Relaxed structures from a DFT study of Ni on Rh's site at the 1/2⟨110⟩ edge dislocation in Rh (Fm-3m)

They can include metastable forms and reference structures, such as a clean host or a free molecule. Learned potentials proposed many of the starting structures, and made any amorphous part.

The defect in the perfect supercell (NiRh287), relaxed in PBEsol with the first 48 atoms held:
288
Lattice="21.3903 0 0 10.6951 19.6482 0 0 0 9.2623" pbc="T T T"
Rh 5.348 6.549 0
Rh 8.021 6.549 0
Rh 10.695 6.549 0
Rh 13.369 6.549 0
Rh 9.358 2.183 0.772
Rh 17.38 8.733 0.772
Rh 20.053 8.733 0.772
Rh 22.727 8.733 0.772
Rh 20.053 15.282 0.772
Rh 8.021 4.366 1.544
Rh 10.695 4.366 1.544
Rh 18.717 10.916 1.544
Rh 21.39 10.916 1.544
Rh 9.358 0 2.316
Rh 6.685 6.549 2.316
Rh 9.358 6.549 2.316
Rh 12.032 6.549 2.316
Rh 20.053 13.099 2.316
Rh 16.043 8.733 3.087
Rh 18.717 8.733 3.087
Rh 21.39 8.733 3.087
Rh 24.064 8.733 3.087
Rh 9.358 4.366 3.859
Rh 20.053 10.916 3.859
Rh 5.348 6.549 4.631
Rh 8.021 6.549 4.631
Rh 10.695 6.549 4.631
Rh 13.369 6.549 4.631
Rh 9.358 2.183 5.403
Rh 17.38 8.733 5.403
Rh 20.053 8.733 5.403
Rh 22.727 8.733 5.403
Rh 20.053 15.282 5.403
Rh 8.021 4.366 6.175
Rh 10.695 4.366 6.175
Rh 18.717 10.916 6.175
Rh 21.39 10.916 6.175
Rh 9.358 0 6.947
Rh 6.685 6.549 6.947
Rh 9.358 6.549 6.947
Rh 12.032 6.549 6.947
Rh 20.053 13.099 6.947
Rh 16.043 8.733 7.719
Rh 18.717 8.733 7.719
Rh 21.39 8.733 7.719
Rh 24.064 8.733 7.719
Rh 9.358 4.366 8.49
Rh 20.053 10.916 8.49
Rh 5.345 0 0
Rh 8.02 -0.001 0
Rh 10.696 -0.001 0
Rh 13.371 0 0
Rh 16.043 6.548 0.001
Rh 18.717 6.549 0.001
Rh 21.39 6.549 0.001
Rh 24.064 6.548 0
Rh 16.041 13.1 0
Rh 18.716 13.099 0
Rh 21.39 13.099 0
Rh 24.065 13.1 0
Rh 13.365 19.646 0.001
Rh 26.742 19.646 0.001
Rh 1.332 2.176 0.769
Rh 4.01 2.182 0.772
Rh 6.683 2.183 0.772
Rh 12.033 2.183 0.772
Rh 14.707 2.182 0.772
Rh 17.385 2.175 0.769
Rh 20.054 2.18 0.77
Rh 6.684 8.733 0.771
Rh 9.358 8.733 0.771
Rh 12.032 8.733 0.771
Rh 14.706 8.732 0.771
Rh 25.401 8.732 0.772
Rh 9.358 15.298 0.761
Rh 12.028 15.285 0.768
Rh 14.702 15.284 0.771
Rh 17.378 15.282 0.772
Rh 22.728 15.282 0.772
Rh 25.404 15.283 0.772
Rh 28.08 15.286 0.769
Rh 2.67 4.361 1.542
Rh 5.346 4.365 1.543
Rh 13.37 4.366 1.544
Rh 16.046 4.36 1.542
Rh 18.718 4.365 1.545
Rh 21.39 4.365 1.545
Rh 8.021 10.917 1.542
Rh 10.695 10.917 1.542
Rh 13.368 10.916 1.543
Rh 16.042 10.916 1.544
Rh 24.065 10.916 1.544
Rh 26.738 10.917 1.543
Rh 10.686 17.465 1.528
Rh 13.362 17.466 1.546
Rh 16.04 17.465 1.544
Rh 18.715 17.465 1.543
Rh 21.391 17.465 1.544
Rh 24.066 17.465 1.545
Rh 26.744 17.466 1.548
Rh 29.421 17.465 1.529
Rh 4.008 -0.001 2.315
Rh 6.683 0 2.316
Rh 12.033 0 2.315
Rh 14.708 -0.001 2.315
Rh 17.382 -0.002 2.314
Rh 4.01 6.549 2.316
Rh 14.707 6.548 2.316
Rh 17.38 6.548 2.316
Rh 20.053 6.548 2.317
Rh 22.727 6.548 2.316
Rh 9.358 13.107 2.31
Rh 12.031 13.101 2.314
Rh 14.704 13.1 2.315
Rh 17.379 13.099 2.315
Rh 22.727 13.099 2.315
Rh 25.402 13.1 2.315
Rh 28.076 13.101 2.314
Rh 12.03 19.646 2.313
Rh 30.749 19.644 2.312
Rh 2.673 2.182 3.088
Rh 5.347 2.182 3.087
Rh 8.021 2.183 3.088
Rh 10.695 2.183 3.088
Rh 13.37 2.182 3.087
Rh 16.044 2.182 3.088
Rh 18.717 2.181 3.087
Rh 21.39 2.181 3.087
Rh 5.348 8.733 3.087
Rh 8.022 8.734 3.086
Rh 10.695 8.734 3.087
Rh 13.369 8.733 3.087
Rh 10.693 15.285 3.086
Rh 13.366 15.283 3.086
Rh 16.041 15.282 3.087
Rh 18.716 15.282 3.087
Rh 21.39 15.282 3.087
Rh 24.065 15.282 3.087
Rh 26.74 15.283 3.087
Rh 29.414 15.284 3.086
Rh 4.01 4.365 3.858
Rh 6.684 4.366 3.859
Rh 12.032 4.366 3.859
Rh 14.707 4.365 3.859
Rh 17.38 4.366 3.86
Rh 20.053 4.36 3.863
Rh 22.727 4.366 3.86
Rh 6.684 10.916 3.858
Rh 9.358 10.922 3.855
Rh 12.032 10.916 3.858
Rh 14.705 10.917 3.859
Rh 17.379 10.916 3.86
Rh 22.728 10.916 3.86
Rh 25.402 10.917 3.86
Rh 12.023 17.465 3.859
Rh 14.704 17.465 3.859
Rh 17.378 17.465 3.859
Rh 20.053 17.465 3.859
Rh 22.728 17.465 3.86
Rh 25.402 17.465 3.859
Rh 28.084 17.465 3.859
Rh 30.748 17.465 3.859
Rh 2.671 -0.001 4.631
Rh 5.346 0 4.631
Rh 8.021 0 4.631
Rh 10.695 0 4.631
Rh 13.37 0 4.631
Rh 16.045 -0.001 4.632
Rh 16.043 6.549 4.631
Rh 18.717 6.548 4.632
Rh 21.39 6.548 4.632
Rh 24.064 6.549 4.631
Rh 8.022 13.101 4.631
Rh 10.694 13.101 4.631
Rh 13.367 13.1 4.63
Rh 16.042 13.1 4.631
Rh 18.716 13.099 4.631
Rh 21.39 13.099 4.631
Rh 24.064 13.1 4.631
Rh 26.739 13.1 4.63
Rh 10.693 19.646 4.631
Rh 29.414 19.645 4.632
Rh 1.336 2.181 5.404
Rh 4.009 2.182 5.403
Rh 6.684 2.183 5.403
Rh 12.032 2.183 5.403
Rh 14.707 2.182 5.403
Rh 17.381 2.181 5.404
Rh 20.054 2.175 5.408
Rh 6.685 8.734 5.403
Rh 9.358 8.734 5.402
Rh 12.032 8.734 5.403
Rh 14.705 8.733 5.403
Rh 25.401 8.733 5.403
Rh 9.358 15.286 5.404
Rh 12.03 15.284 5.404
Rh 14.703 15.282 5.403
Rh 17.378 15.282 5.403
Rh 22.728 15.282 5.403
Rh 25.403 15.283 5.403
Rh 28.077 15.284 5.404
Rh 2.673 4.365 6.175
Rh 5.347 4.366 6.175
Rh 13.37 4.366 6.175
Rh 16.043 4.365 6.176
Rh 18.717 4.365 6.176
Rh 21.39 4.365 6.176
Rh 8.022 10.917 6.173
Rh 10.694 10.917 6.173
Rh 13.365 10.921 6.176
Rh 16.041 10.916 6.175
Rh 24.065 10.916 6.175
Rh 26.741 10.921 6.176
Rh 10.686 17.465 6.188
Rh 13.362 17.464 6.17
Rh 16.04 17.465 6.173
Rh 18.715 17.465 6.175
Rh 21.391 17.465 6.175
Rh 24.067 17.465 6.174
Rh 26.745 17.464 6.172
Rh 29.421 17.465 6.189
Rh 4.007 -0.001 6.946
Rh 6.683 0 6.946
Rh 12.033 0 6.947
Rh 14.709 -0.002 6.947
Rh 4.011 6.55 6.947
Rh 14.706 6.55 6.947
Rh 17.38 6.549 6.947
Rh 20.053 6.549 6.947
Rh 22.727 6.549 6.947
Rh 9.358 13.102 6.947
Rh 12.027 13.107 6.948
Rh 14.705 13.1 6.946
Rh 17.379 13.099 6.947
Rh 22.728 13.099 6.947
Rh 25.402 13.1 6.947
Rh 28.079 13.106 6.948
Rh 12.027 19.645 6.948
Rh 28.079 19.645 6.949
Rh 30.748 19.633 6.956
Rh 2.672 2.181 7.719
Rh 5.346 2.182 7.718
Rh 8.021 2.183 7.719
Rh 10.695 2.183 7.719
Rh 13.37 2.182 7.718
Rh 16.045 2.181 7.719
Rh 18.719 2.18 7.719
Rh 21.388 2.18 7.719
Rh 5.348 8.734 7.718
Rh 8.022 8.733 7.718
Rh 10.695 8.733 7.718
Rh 13.368 8.734 7.718
Rh 10.685 15.297 7.722
Rh 13.365 15.284 7.717
Rh 16.041 15.282 7.718
Rh 18.715 15.283 7.719
Rh 21.391 15.283 7.719
Rh 24.066 15.282 7.719
Rh 26.742 15.285 7.717
Rh 29.42 15.296 7.722
Rh 4.01 4.365 8.49
Rh 6.684 4.366 8.49
Rh 12.033 4.366 8.491
Rh 14.706 4.366 8.49
Rh 17.381 4.365 8.491
Rh 20.053 4.364 8.491
Rh 22.726 4.365 8.491
Rh 6.685 10.917 8.49
Rh 9.358 10.918 8.489
Rh 12.031 10.917 8.49
Rh 14.705 10.916 8.491
Rh 17.379 10.916 8.49
Rh 22.728 10.916 8.491
Rh 25.401 10.917 8.491
Rh 12.013 17.465 8.489
Rh 14.696 17.465 8.489
Rh 17.372 17.465 8.49
Rh 20.053 17.465 8.49
Rh 22.735 17.465 8.49
Rh 25.411 17.465 8.491
Rh 28.093 17.465 8.491
Ni 30.748 17.465 8.489
Rh 8.023 13.102 9.261
Rh 10.693 13.102 9.26
Rh 13.367 13.101 9.261
Rh 26.74 13.101 9.261
Rh 10.687 19.635 9.257
Rh 29.421 19.634 9.257
